Relaxed point defects in Sr3S4Ag2 (P63mc)

Each is one defect in a periodic cell, named by the atoms that it adds and removes. Nearby atoms may have rearranged, and its site needn't be the most stable one. Unless it was free, the lattice is the bulk crystal's, which may come from another functional.

One S vacancy (Ag28S55Sr42, charge +2), relaxed in r2SCAN+rVV10:
125
Lattice="-8.4653 -7.3312 0 -10.5816 3.6656 0 2.1163 3.6656 -28.2648" pbc="T T T"
S -16.929 -0.002 -28.246
S -12.707 0.025 -28.232
S -8.484 -0.02 -28.233
S -10.555 3.657 -28.229
Sr -8.484 -2.467 -26.511
Sr -14.826 1.243 -26.511
Sr -10.584 1.219 -26.476
Sr -6.368 1.21 -26.523
Sr -2.103 1.209 -26.523
Sr -8.439 4.879 -26.51
Sr -4.235 4.903 -26.522
S -14.813 -1.219 -24.768
S -10.585 -1.232 -24.761
S -6.358 -1.224 -24.769
S -12.707 2.446 -24.76
S -8.462 2.444 -24.759
S -4.235 2.44 -24.796
S 0 2.433 -24.769
Sr -8.466 -2.447 -22.893
Sr -14.818 1.218 -22.892
Sr -10.584 1.219 -22.885
Sr -6.348 1.22 -22.9
Sr -2.121 1.222 -22.899
Sr -8.467 4.886 -22.892
Sr -4.237 4.881 -22.9
S -6.352 -3.668 -21.197
S -12.701 -0.004 -21.197
S -8.466 -0.003 -21.197
S -4.235 -0.001 -21.2
S -10.586 3.666 -21.198
S -6.35 3.662 -21.198
S -2.121 3.663 -21.199
Sr -14.816 -1.224 -19.438
Sr -10.585 -1.225 -19.439
Sr -6.351 -1.224 -19.438
Sr -12.701 2.443 -19.439
Sr -8.468 2.442 -19.439
Sr -4.235 2.441 -19.438
Sr -0.004 2.442 -19.438
S -12.7 -2.445 -17.776
S -8.466 -2.444 -17.777
S -4.234 -2.444 -17.776
S -10.584 1.222 -17.779
S -6.352 1.221 -17.777
S -2.118 1.222 -17.775
S -8.468 4.887 -17.777
Ag -10.581 -3.665 -16.819
Ag -6.35 -3.668 -16.817
Ag -12.698 -0.001 -16.822
Ag -8.47 -0.001 -16.82
Ag -4.233 0 -16.819
Ag -10.581 3.662 -16.819
Ag -6.353 3.664 -16.82
Ag -12.7 -2.442 -15.125
Ag -8.467 -2.441 -15.124
Ag -4.232 -2.442 -15.125
Ag -10.581 1.22 -15.126
Ag -6.351 1.223 -15.127
Ag -2.118 1.221 -15.124
Ag -8.465 4.889 -15.124
S -10.582 -3.668 -14.149
S -6.349 -3.666 -14.147
S -12.696 -0.002 -14.149
S -8.465 -0.001 -14.148
S -4.234 -0.002 -14.147
S -10.582 3.663 -14.147
S -6.35 3.665 -14.149
Sr -8.465 -4.887 -12.505
Sr -14.813 -1.22 -12.507
Sr -10.58 -1.224 -12.507
Sr -6.349 -1.222 -12.497
Sr -12.698 2.442 -12.505
Sr -8.464 2.443 -12.505
Sr -4.233 2.444 -12.508
S -16.927 -2.442 -10.642
S -12.697 -2.446 -10.649
S -8.464 -2.447 -10.645
S -4.23 -2.442 -10.641
S -10.58 1.218 -10.645
S -6.349 1.225 -10.643
S -2.12 1.221 -10.645
Sr -8.463 -4.891 -8.895
Sr -14.81 -1.218 -8.9
Sr -10.575 -1.227 -8.897
Sr -6.35 -1.222 -8.895
Sr -2.113 -1.219 -8.893
Sr -8.47 2.438 -8.893
Sr -4.236 2.44 -8.897
S -10.599 -3.68 -7.11
S -14.816 -3.646 -7.107
S -12.679 -0.011 -7.108
S -10.58 3.666 -7.11
S -6.344 -3.62 -7.034
S -8.421 -0.028 -7.038
S -4.276 -0.025 -7.035
Sr -8.571 -2.511 -5.448
Sr -4.12 -2.502 -5.442
Sr -16.942 -2.439 -5.41
Sr -12.694 -2.446 -5.392
Sr -10.565 1.226 -5.413
Sr -2.115 1.207 -5.412
Sr -6.356 1.346 -5.444
S -12.742 -4.898 -3.685
S -8.48 -4.867 -3.682
S -10.55 -1.258 -3.685
S -14.794 -1.186 -3.682
S -2.12 -1.25 -3.683
S -8.445 2.45 -3.68
Ag -10.63 -3.712 -2.669
Ag -14.826 -3.613 -2.667
Ag -12.635 -0.014 -2.669
Ag -10.589 3.67 -2.682
Ag -6.346 -4.315 -2.485
Ag -9.016 0.318 -2.483
Ag -3.658 0.328 -2.481
Ag -8.602 -4.947 -0.886
Ag -12.746 -4.766 -0.863
Ag -10.674 -1.332 -0.88
Ag -1.995 -1.316 -0.879
Ag -14.674 -1.247 -0.877
Ag -8.443 2.581 -0.881
Ag -6.348 -1.228 -0.701
S -6.355 -3.657 -0.055
S -8.452 -0.005 -0.055
S -4.244 -0.015 -0.058

One S vacancy (Ag28S55Sr42, charge +1, atomic moments summing to 0.4 μB), loosely relaxed in r2SCAN+rVV10:
125
Lattice="-8.4653 -7.3312 0 -10.5816 3.6656 0 2.1163 3.6656 -28.2648" pbc="T T T"
S -8.472 -0.007 -28.262
S -10.572 3.664 -28.261
Sr -8.48 -2.46 -26.563
Sr -14.82 1.24 -26.565
Sr -6.342 1.224 -26.567
Sr -2.124 1.224 -26.564
Sr -8.445 4.879 -26.567
Sr -4.233 4.876 -26.566
Sr -10.583 1.22 -26.547
S -14.81 -1.22 -24.78
S -10.585 -1.226 -24.774
S -6.356 -1.22 -24.778
S -12.7 2.444 -24.772
S -8.462 2.442 -24.772
S -4.235 2.442 -24.771
S 0.002 2.433 -24.78
Sr -8.467 -2.449 -22.946
Sr -14.817 1.221 -22.946
Sr -10.583 1.219 -22.936
Sr -6.346 1.22 -22.944
Sr -2.119 1.222 -22.946
Sr -8.465 4.888 -22.944
Sr -4.233 4.882 -22.945
S -6.35 -3.667 -21.201
S -12.701 -0.004 -21.205
S -8.464 -0.001 -21.205
S -4.233 -0.002 -21.204
S -10.586 3.665 -21.203
S -6.351 3.663 -21.205
S -2.118 3.663 -21.203
Sr -14.815 -1.227 -19.451
Sr -10.583 -1.224 -19.453
Sr -6.35 -1.223 -19.451
Sr -12.701 2.441 -19.451
Sr -8.467 2.443 -19.452
Sr -4.235 2.442 -19.453
Sr -0.003 2.442 -19.451
S -12.699 -2.445 -17.773
S -8.466 -2.444 -17.775
S -4.235 -2.445 -17.774
S -10.584 1.222 -17.775
S -6.35 1.221 -17.774
S -2.117 1.222 -17.773
S -8.467 4.887 -17.775
Ag -10.581 -3.666 -16.805
Ag -6.352 -3.668 -16.806
Ag -12.698 -0.001 -16.808
Ag -8.468 -0.001 -16.809
Ag -4.231 -0.002 -16.807
Ag -10.58 3.662 -16.807
Ag -6.352 3.665 -16.807
Ag -12.701 -2.441 -15.108
Ag -8.468 -2.442 -15.11
Ag -4.235 -2.443 -15.111
Ag -10.582 1.219 -15.109
Ag -6.35 1.22 -15.11
Ag -2.117 1.222 -15.108
Ag -8.466 4.888 -15.11
S -10.584 -3.667 -14.126
S -6.35 -3.666 -14.128
S -12.699 -0.001 -14.127
S -8.466 -0.002 -14.127
S -4.233 -0.002 -14.127
S -10.582 3.663 -14.126
S -6.35 3.663 -14.127
Sr -8.465 -4.886 -12.464
Sr -14.816 -1.22 -12.464
Sr -10.579 -1.222 -12.464
Sr -6.348 -1.222 -12.455
Sr -12.698 2.444 -12.463
Sr -8.465 2.442 -12.464
Sr -4.234 2.441 -12.465
S -16.93 -2.445 -10.621
S -12.699 -2.444 -10.627
S -8.467 -2.449 -10.627
S -4.226 -2.443 -10.625
S -10.582 1.22 -10.622
S -6.351 1.226 -10.625
S -2.116 1.222 -10.622
Sr -8.462 -4.888 -8.83
Sr -14.813 -1.218 -8.833
Sr -10.577 -1.227 -8.833
Sr -6.351 -1.224 -8.841
Sr -2.116 -1.22 -8.829
Sr -8.469 2.439 -8.83
Sr -4.235 2.441 -8.833
S -14.816 -3.667 -7.06
S -10.581 -3.669 -7.061
S -12.696 0.001 -7.058
S -10.581 3.665 -7.068
S -6.345 -3.636 -7.029
S -8.439 -0.016 -7.03
S -4.26 -0.015 -7.029
Sr -8.506 -2.47 -5.353
Sr -4.19 -2.466 -5.346
Sr -16.934 -2.441 -5.335
Sr -12.696 -2.446 -5.329
Sr -10.574 1.224 -5.333
Sr -2.117 1.214 -5.337
Sr -6.353 1.268 -5.348
S -12.72 -4.915 -3.648
S -8.456 -4.866 -3.648
S -14.815 -1.193 -3.646
S -10.545 -1.234 -3.642
S -2.143 -1.221 -3.642
S -8.456 2.425 -3.644
Ag -10.61 -3.694 -2.664
Ag -14.818 -3.642 -2.663
Ag -12.661 -0.003 -2.662
Ag -10.588 3.67 -2.682
Ag -6.348 -3.782 -2.612
Ag -8.529 0.036 -2.625
Ag -4.169 0.04 -2.617
Ag -6.351 -1.236 -1.281
Ag -12.708 -4.865 -0.92
Ag -8.498 -4.901 -0.93
Ag -14.775 -1.231 -0.926
Ag -10.598 -1.249 -0.927
Ag -2.092 -1.239 -0.926
Ag -8.463 2.466 -0.932
S -8.418 -0.027 -0.052
S -4.279 -0.029 -0.05
S -14.818 -3.661 0.001
S -6.349 -3.616 -0.049
S 0 0 -0.01

One Ag vacancy (Ag27S56Sr42, charge -1), relaxed in r2SCAN+rVV10:
125
Lattice="-8.4653 -7.3312 0 -10.5816 3.6656 0 2.1163 3.6656 -28.2648" pbc="T T T"
S -6.348 -3.665 -28.258
S -12.696 0.002 -28.257
S -8.465 0 -28.257
S -4.231 0.001 -28.257
S -10.58 3.666 -28.257
S -6.348 3.665 -28.257
S -2.117 3.666 -28.259
Sr -8.466 -2.445 -26.553
Sr -14.813 1.222 -26.553
Sr -6.35 1.221 -26.552
Sr -2.115 1.222 -26.551
Sr -8.464 4.887 -26.554
Sr -4.232 4.887 -26.552
Sr -10.581 1.222 -26.549
S -14.813 -1.22 -24.766
S -10.579 -1.223 -24.766
S -6.35 -1.223 -24.766
S -12.699 2.444 -24.765
S -8.461 2.448 -24.765
S -4.233 2.443 -24.765
S 0.005 2.442 -24.766
Sr -8.465 -2.449 -22.917
Sr -14.816 1.226 -22.919
Sr -10.577 1.223 -22.921
Sr -6.349 1.222 -22.919
Sr -2.111 1.223 -22.92
Sr -8.458 4.89 -22.918
Sr -4.229 4.89 -22.92
S -6.345 -3.665 -21.205
S -12.708 0.003 -21.201
S -8.457 -0.008 -21.201
S -4.236 0.005 -21.197
S -10.573 3.677 -21.198
S -6.341 3.672 -21.196
S -2.113 3.658 -21.193
Sr -6.345 -1.258 -19.384
Sr -14.844 -1.205 -19.385
Sr -10.588 -1.22 -19.43
Sr -8.457 2.438 -19.428
Sr -4.231 2.446 -19.428
Sr -12.692 2.451 -19.429
Sr 0.035 2.467 -19.385
S -12.704 -2.448 -17.768
S -8.484 -2.428 -17.785
S -4.205 -2.432 -17.789
S -10.58 1.224 -17.771
S -6.335 1.218 -17.768
S -2.113 1.233 -17.767
S -8.465 4.867 -17.788
Ag -10.545 -3.644 -16.8
Ag -12.725 0.014 -16.807
Ag -8.457 -0.03 -16.804
Ag -4.225 -0.04 -16.799
Ag -10.55 3.685 -16.805
Ag -6.382 3.687 -16.8
Ag -8.333 -2.514 -15.205
Ag -4.37 -2.522 -15.21
Ag -8.467 5.044 -15.212
Ag -12.697 -2.439 -15.109
Ag -10.578 1.222 -15.118
Ag -6.347 1.225 -15.111
Ag -2.114 1.223 -15.109
S -10.574 -3.66 -14.13
S -6.35 -3.666 -14.116
S -12.706 0.008 -14.133
S -8.464 -0.01 -14.132
S -4.23 -0.011 -14.131
S -10.571 3.669 -14.131
S -6.357 3.671 -14.131
Sr -8.45 -4.878 -12.482
Sr -14.825 -1.211 -12.483
Sr -10.577 -1.222 -12.483
Sr -6.348 -1.237 -12.482
Sr -12.697 2.444 -12.484
Sr -8.462 2.448 -12.483
Sr -4.23 2.446 -12.48
S -16.927 -2.446 -10.623
S -12.699 -2.439 -10.629
S -8.466 -2.44 -10.623
S -4.227 -2.439 -10.624
S -10.579 1.223 -10.63
S -6.348 1.219 -10.628
S -2.111 1.222 -10.63
Sr -8.463 -4.886 -8.834
Sr -14.813 -1.22 -8.835
Sr -10.581 -1.221 -8.833
Sr -6.348 -1.224 -8.835
Sr -2.113 -1.221 -8.833
Sr -8.465 2.444 -8.834
Sr -4.229 2.444 -8.835
S -14.812 -3.666 -7.067
S -10.58 -3.666 -7.066
S -6.346 -3.666 -7.067
S -12.697 -0.001 -7.067
S -8.461 0.001 -7.067
S -4.233 0 -7.067
S -10.581 3.667 -7.066
Sr -16.929 -2.443 -5.342
Sr -12.696 -2.442 -5.34
Sr -8.462 -2.443 -5.343
Sr -4.231 -2.444 -5.341
Sr -10.579 1.222 -5.342
Sr -6.348 1.223 -5.338
Sr -2.115 1.222 -5.341
S -12.696 -4.888 -3.648
S -8.463 -4.888 -3.649
S -14.813 -1.221 -3.648
S -10.58 -1.223 -3.649
S -6.348 -1.221 -3.649
S -2.115 -1.222 -3.649
S -8.464 2.444 -3.647
Ag -14.812 -3.662 -2.668
Ag -10.578 -3.666 -2.67
Ag -6.351 -3.663 -2.668
Ag -12.694 0.002 -2.667
Ag -8.467 0.001 -2.667
Ag -4.23 0.001 -2.67
Ag -10.582 3.668 -2.668
Ag -12.696 -4.887 -0.967
Ag -8.464 -4.887 -0.967
Ag -14.812 -1.22 -0.967
Ag -10.581 -1.225 -0.968
Ag -6.349 -1.225 -0.969
Ag -2.115 -1.222 -0.967
Ag -8.464 2.442 -0.965

One Sr vacancy (Ag28S56Sr41, charge -2), loosely relaxed in r2SCAN+rVV10:
125
Lattice="-8.4653 -7.3312 0 -10.5816 3.6656 0 2.1163 3.6656 -28.2648" pbc="T T T"
S -6.349 -3.665 -28.255
S -12.699 0 -28.25
S -4.234 0.001 -28.25
S -10.581 3.666 -28.25
S -6.348 3.666 -28.251
S -2.117 3.664 -28.252
S -8.466 0 -28.249
Sr -8.468 -2.446 -26.572
Sr -14.816 1.223 -26.571
Sr -10.583 1.222 -26.57
Sr -6.349 1.221 -26.57
Sr -2.118 1.221 -26.57
Sr -8.465 4.885 -26.571
Sr -4.233 4.885 -26.572
S -14.814 -1.221 -24.774
S -10.583 -1.223 -24.773
S -6.352 -1.223 -24.772
S -12.699 2.444 -24.772
S -8.465 2.442 -24.772
S -4.235 2.443 -24.772
S 0 2.443 -24.773
Sr -8.467 -2.446 -22.935
Sr -14.814 1.224 -22.936
Sr -10.584 1.221 -22.937
Sr -6.35 1.222 -22.936
Sr -2.118 1.224 -22.937
Sr -8.464 4.886 -22.937
Sr -4.233 4.886 -22.935
S -6.344 -3.666 -21.226
S -12.7 -0.001 -21.225
S -8.469 -0.002 -21.227
S -4.236 0.005 -21.226
S -10.584 3.666 -21.229
S -6.348 3.666 -21.224
S -2.118 3.666 -21.224
Sr -14.81 -1.226 -19.427
Sr -10.587 -1.222 -19.427
Sr -6.35 -1.222 -19.434
Sr -12.706 2.45 -19.438
Sr -8.468 2.435 -19.437
Sr -4.231 2.449 -19.427
Sr 0.008 2.445 -19.438
S -12.698 -2.442 -17.782
S -8.464 -2.441 -17.812
S -4.235 -2.443 -17.81
S -10.598 1.231 -17.811
S -6.347 1.22 -17.81
S -2.103 1.233 -17.812
S -8.461 4.873 -17.813
Ag -10.541 -3.662 -16.753
Ag -6.346 -3.662 -16.766
Ag -12.723 0.032 -16.753
Ag -8.459 -0.005 -16.768
Ag -4.232 -0.008 -16.767
Ag -6.366 3.63 -16.752
Ag -10.578 3.666 -16.749
Ag -12.701 -2.438 -15.069
Ag -10.571 1.217 -15.062
Ag -2.125 1.214 -15.055
Ag -8.467 4.906 -15.059
Ag -8.398 -2.4 -15.006
Ag -4.307 -2.402 -14.99
Ag -6.351 1.145 -15.004
S -6.354 -3.695 -14.166
S -8.494 0.019 -14.168
S -4.203 0.018 -14.17
S -10.581 -3.652 -14.138
S -12.712 -0.002 -14.136
S -10.578 3.667 -14.114
S -6.339 3.659 -14.136
Sr -8.431 2.389 -12.451
Sr -8.434 -4.826 -12.449
Sr -14.851 -1.168 -12.444
Sr -10.521 -1.213 -12.447
Sr -12.762 2.446 -12.45
Sr -4.256 2.391 -12.445
S -8.622 -2.528 -10.556
S -4.071 -2.532 -10.555
S -16.952 -2.429 -10.618
S -12.698 -2.441 -10.643
S -10.557 1.235 -10.618
S -2.115 1.198 -10.618
S -6.348 1.404 -10.556
Sr -6.345 -1.223 -9.261
Sr -8.483 -4.894 -8.815
Sr -14.801 -1.235 -8.828
Sr -10.601 -1.223 -8.826
Sr -2.098 -1.234 -8.816
Sr -8.462 2.466 -8.815
Sr -4.222 2.463 -8.826
S -6.349 -3.653 -7.093
S -8.452 -0.003 -7.093
S -4.242 -0.009 -7.093
S -14.807 -3.652 -7.01
S -10.594 -3.665 -7.009
S -12.689 -0.009 -7.01
S -10.581 3.663 -7.016
Sr -16.932 -2.417 -5.351
Sr -8.438 -2.428 -5.397
Sr -4.257 -2.43 -5.396
Sr -6.347 1.193 -5.396
Sr -2.135 1.21 -5.352
Sr -12.696 -2.441 -5.319
Sr -10.558 1.21 -5.349
S -12.709 -4.897 -3.631
S -8.472 -4.88 -3.642
S -14.817 -1.205 -3.63
S -10.564 -1.227 -3.63
S -6.347 -1.222 -3.64
S -2.118 -1.231 -3.643
S -8.455 2.447 -3.642
Ag -14.817 -3.657 -2.689
Ag -10.584 -3.671 -2.69
Ag -6.36 -3.659 -2.691
Ag -12.69 0.001 -2.689
Ag -8.455 0.005 -2.69
Ag -4.232 -0.008 -2.691
Ag -10.583 3.668 -2.699
Ag -12.697 -4.889 -0.982
Ag -8.465 -4.888 -0.986
Ag -14.815 -1.222 -0.981
Ag -10.579 -1.225 -0.982
Ag -6.348 -1.225 -0.984
Ag -2.114 -1.222 -0.988
Ag -8.467 2.441 -0.99

One Sr vacancy (Ag28S56Sr41, charge -1, atomic moments summing to 0.8 μB), loosely relaxed in r2SCAN+rVV10:
125
Lattice="-8.4653 -7.3312 0 -10.5816 3.6656 0 2.1163 3.6656 -28.2648" pbc="T T T"
S -12.699 0 -28.256
S -8.466 0 -28.255
S -4.234 0 -28.255
S -10.582 3.666 -28.255
S -6.348 3.666 -28.257
S -2.117 3.664 -28.258
S 2.117 3.666 -28.259
Sr -8.468 -2.445 -26.579
Sr -14.816 1.222 -26.578
Sr -10.584 1.22 -26.576
Sr -6.35 1.22 -26.577
Sr -2.119 1.222 -26.575
Sr -8.465 4.886 -26.578
Sr -4.234 4.885 -26.578
S -14.814 -1.221 -24.772
S -10.583 -1.224 -24.771
S -6.352 -1.224 -24.77
S -12.701 2.443 -24.771
S -8.467 2.443 -24.771
S -4.236 2.445 -24.771
S 0 2.444 -24.773
Sr -8.468 -2.445 -22.944
Sr -14.814 1.222 -22.945
Sr -10.585 1.221 -22.947
Sr -6.351 1.223 -22.946
Sr -2.119 1.224 -22.949
Sr -8.465 4.888 -22.946
Sr -4.233 4.888 -22.945
S -6.347 -3.665 -21.217
S -12.697 -0.002 -21.214
S -8.469 -0.001 -21.219
S -4.236 0.004 -21.216
S -10.586 3.668 -21.212
S -6.348 3.669 -21.216
S -2.12 3.666 -21.214
Sr -14.813 -1.218 -19.453
Sr -10.58 -1.224 -19.452
Sr -6.351 -1.222 -19.457
Sr -12.708 2.444 -19.464
Sr -8.462 2.438 -19.466
Sr -4.236 2.451 -19.457
Sr 0.006 2.456 -19.46
S -12.699 -2.442 -17.773
S -8.459 -2.437 -17.786
S -4.233 -2.436 -17.783
S -10.594 1.233 -17.796
S -6.346 1.223 -17.791
S -2.109 1.235 -17.791
S -8.464 4.879 -17.8
Ag -6.33 -3.65 -16.81
Ag -10.536 -3.632 -16.795
Ag -12.716 0.027 -16.796
Ag -8.457 0.021 -16.819
Ag -4.215 0.024 -16.824
Ag -6.36 3.641 -16.786
Ag -10.564 3.682 -16.8
Ag -12.711 -2.457 -15.054
Ag -10.593 1.219 -15.05
Ag -2.118 1.228 -15.061
Ag -4.3 -2.412 -14.952
Ag -6.353 1.114 -14.981
Ag -8.476 4.884 -15.039
Ag -8.406 -2.413 -14.944
S -10.57 -3.658 -14.157
S -6.345 -3.696 -14.203
S -12.708 -0.001 -14.156
S -8.506 0.02 -14.209
S -4.193 0.018 -14.212
S -6.349 3.642 -14.15
S -10.603 3.674 -14.139
Sr -8.435 -4.834 -12.406
Sr -14.848 -1.185 -12.409
Sr -10.528 -1.224 -12.403
Sr -12.756 2.432 -12.403
Sr -8.439 2.393 -12.413
Sr -4.263 2.396 -12.408
S -12.698 -2.446 -10.653
S -8.618 -2.528 -10.56
S -4.078 -2.532 -10.562
S -16.949 -2.431 -10.627
S -10.558 1.229 -10.627
S -2.12 1.197 -10.63
S -6.349 1.394 -10.565
Sr -6.348 -1.228 -9.22
Sr -8.484 -4.892 -8.791
Sr -14.799 -1.233 -8.802
Sr -10.599 -1.228 -8.799
Sr -2.098 -1.237 -8.79
Sr -8.46 2.466 -8.793
Sr -4.226 2.464 -8.8
S -6.348 -3.649 -7.099
S -8.447 -0.005 -7.101
S -4.246 -0.01 -7.102
S -14.807 -3.657 -7.015
S -10.592 -3.664 -7.013
S -12.691 -0.009 -7.013
S -10.58 3.665 -7.018
Sr -8.437 -2.428 -5.377
Sr -4.258 -2.428 -5.376
Sr -6.346 1.192 -5.374
Sr -16.927 -2.416 -5.337
Sr -12.696 -2.443 -5.304
Sr -10.557 1.208 -5.335
Sr -2.138 1.212 -5.337
S -12.708 -4.897 -3.635
S -8.471 -4.882 -3.647
S -14.816 -1.205 -3.634
S -10.564 -1.227 -3.635
S -6.347 -1.221 -3.641
S -2.116 -1.23 -3.647
S -8.454 2.448 -3.646
Ag -14.815 -3.657 -2.685
Ag -10.582 -3.671 -2.687
Ag -6.36 -3.659 -2.685
Ag -12.69 0.002 -2.684
Ag -8.456 0.006 -2.685
Ag -4.231 -0.007 -2.686
Ag -10.582 3.668 -2.692
Ag -12.697 -4.887 -0.98
Ag -8.465 -4.889 -0.984
Ag -14.815 -1.222 -0.979
Ag -10.58 -1.225 -0.982
Ag -6.349 -1.226 -0.98
Ag -2.113 -1.222 -0.985
Ag -8.466 2.441 -0.986

One interstitial S atom (Ag28S57Sr42, charge -2), relaxed in r2SCAN+rVV10:
127
Lattice="-8.4653 -7.3312 0 -10.5816 3.6656 0 2.1163 3.6656 -28.2648" pbc="T T T"
Sr -8.465 -2.444 -26.589
Sr -14.811 1.22 -26.571
Sr -10.581 1.225 -26.571
Sr -6.349 1.223 -26.583
Sr -2.118 1.222 -26.571
Sr -8.463 4.887 -26.582
Sr -4.233 4.886 -26.583
S -14.815 -1.217 -24.808
S -10.582 -1.213 -24.819
S -6.342 -1.222 -24.818
S -12.697 2.445 -24.797
S -8.465 2.441 -24.809
S -4.228 2.444 -24.808
S -0.005 2.441 -24.818
Sr -8.464 -2.441 -22.984
Sr -6.332 1.21 -22.969
Sr -8.481 4.882 -22.969
Sr -4.226 4.908 -22.969
Sr -14.799 1.235 -22.92
Sr -10.596 1.23 -22.921
Sr -2.111 1.209 -22.919
S -6.362 -3.668 -21.317
S -8.453 -0.008 -21.311
S -6.348 3.664 -21.305
S -2.111 3.689 -21.312
S -12.7 -0.003 -21.245
S -4.233 0.014 -21.245
S -10.571 3.665 -21.244
Sr -14.838 -1.256 -19.509
Sr -10.575 -1.259 -19.495
Sr -6.389 -1.201 -19.504
Sr -8.428 2.437 -19.505
Sr -4.241 2.487 -19.505
Sr 0.042 2.476 -19.502
Sr -12.701 2.45 -19.257
S -4.42 -2.549 -18.02
S -10.406 1.124 -17.996
S -2.103 1.44 -18.011
S -12.722 -2.408 -17.794
S -8.461 -2.439 -17.796
S -6.304 1.235 -17.798
S -8.478 4.847 -17.798
Ag -10.59 -3.664 -16.79
Ag -6.343 -3.682 -16.799
Ag -12.738 -0.031 -16.838
Ag -8.459 0.014 -16.794
Ag -4.271 0.046 -16.818
Ag -10.55 3.677 -16.82
Ag -6.351 3.669 -16.784
S -12.729 2.454 -15.938
Ag -12.681 -2.44 -15.119
Ag -8.467 -2.437 -15.118
Ag -4.294 -2.441 -15.084
Ag -10.571 1.183 -15.087
Ag -6.37 1.218 -15.113
Ag -2.105 1.27 -15.078
Ag -8.464 4.91 -15.111
S -10.548 -3.703 -14.108
S -6.333 -3.62 -14.109
S -8.514 -0.01 -14.109
S -6.348 3.671 -14.106
S -12.696 -0.221 -13.9
S -4.433 0.126 -13.884
S -10.384 3.758 -13.911
Sr -12.703 2.446 -12.671
Sr -8.433 -4.866 -12.408
Sr -10.567 -1.264 -12.399
Sr -14.85 -1.243 -12.407
Sr -6.392 -1.211 -12.396
Sr -8.418 2.419 -12.406
Sr -4.233 2.502 -12.402
S -4.248 -2.446 -10.582
S -10.568 1.207 -10.582
S -2.106 1.238 -10.582
S -16.919 -2.443 -10.517
S -12.7 -2.448 -10.508
S -8.465 -2.447 -10.526
S -6.354 1.23 -10.509
Sr -2.114 -1.224 -8.892
Sr -8.471 -4.901 -8.79
Sr -14.811 -1.211 -8.79
Sr -10.586 -1.208 -8.787
Sr -6.334 -1.224 -8.788
Sr -8.476 2.44 -8.789
Sr -4.223 2.434 -8.788
S -14.813 -3.666 -7.021
S -10.577 -3.662 -7.021
S -6.352 -3.666 -7.021
S -12.696 0.014 -7.033
S -8.462 -0.005 -7.021
S -4.22 -0.009 -7.032
S -10.593 3.657 -7.033
Sr -16.932 -2.447 -5.328
Sr -12.697 -2.439 -5.328
Sr -8.463 -2.444 -5.319
Sr -4.227 -2.442 -5.329
Sr -10.583 1.224 -5.329
Sr -6.342 1.221 -5.327
Sr -2.116 1.217 -5.33
S -12.695 -4.886 -3.635
S -8.465 -4.891 -3.635
S -14.815 -1.22 -3.636
S -10.582 -1.221 -3.635
S -6.345 -1.221 -3.635
S -2.114 -1.222 -3.633
S -8.463 2.442 -3.635
Ag -14.812 -3.66 -2.67
Ag -10.578 -3.665 -2.672
Ag -6.353 -3.664 -2.669
Ag -12.698 0.002 -2.666
Ag -8.467 0 -2.671
Ag -4.229 0.004 -2.67
Ag -10.581 3.667 -2.669
Ag -12.698 -4.885 -0.968
Ag -8.463 -4.885 -0.968
Ag -14.813 -1.22 -0.967
Ag -10.584 -1.225 -0.97
Ag -6.348 -1.227 -0.971
Ag -2.113 -1.224 -0.966
Ag -8.462 2.443 -0.969
S -8.462 -7.329 -0.003
S -14.813 -3.663 -0.002
S -10.583 -3.664 -0.003
S -6.347 -3.666 -0.001
S -12.698 0.001 0
S -8.465 0 -0.006
S -4.233 -0.001 -0.004
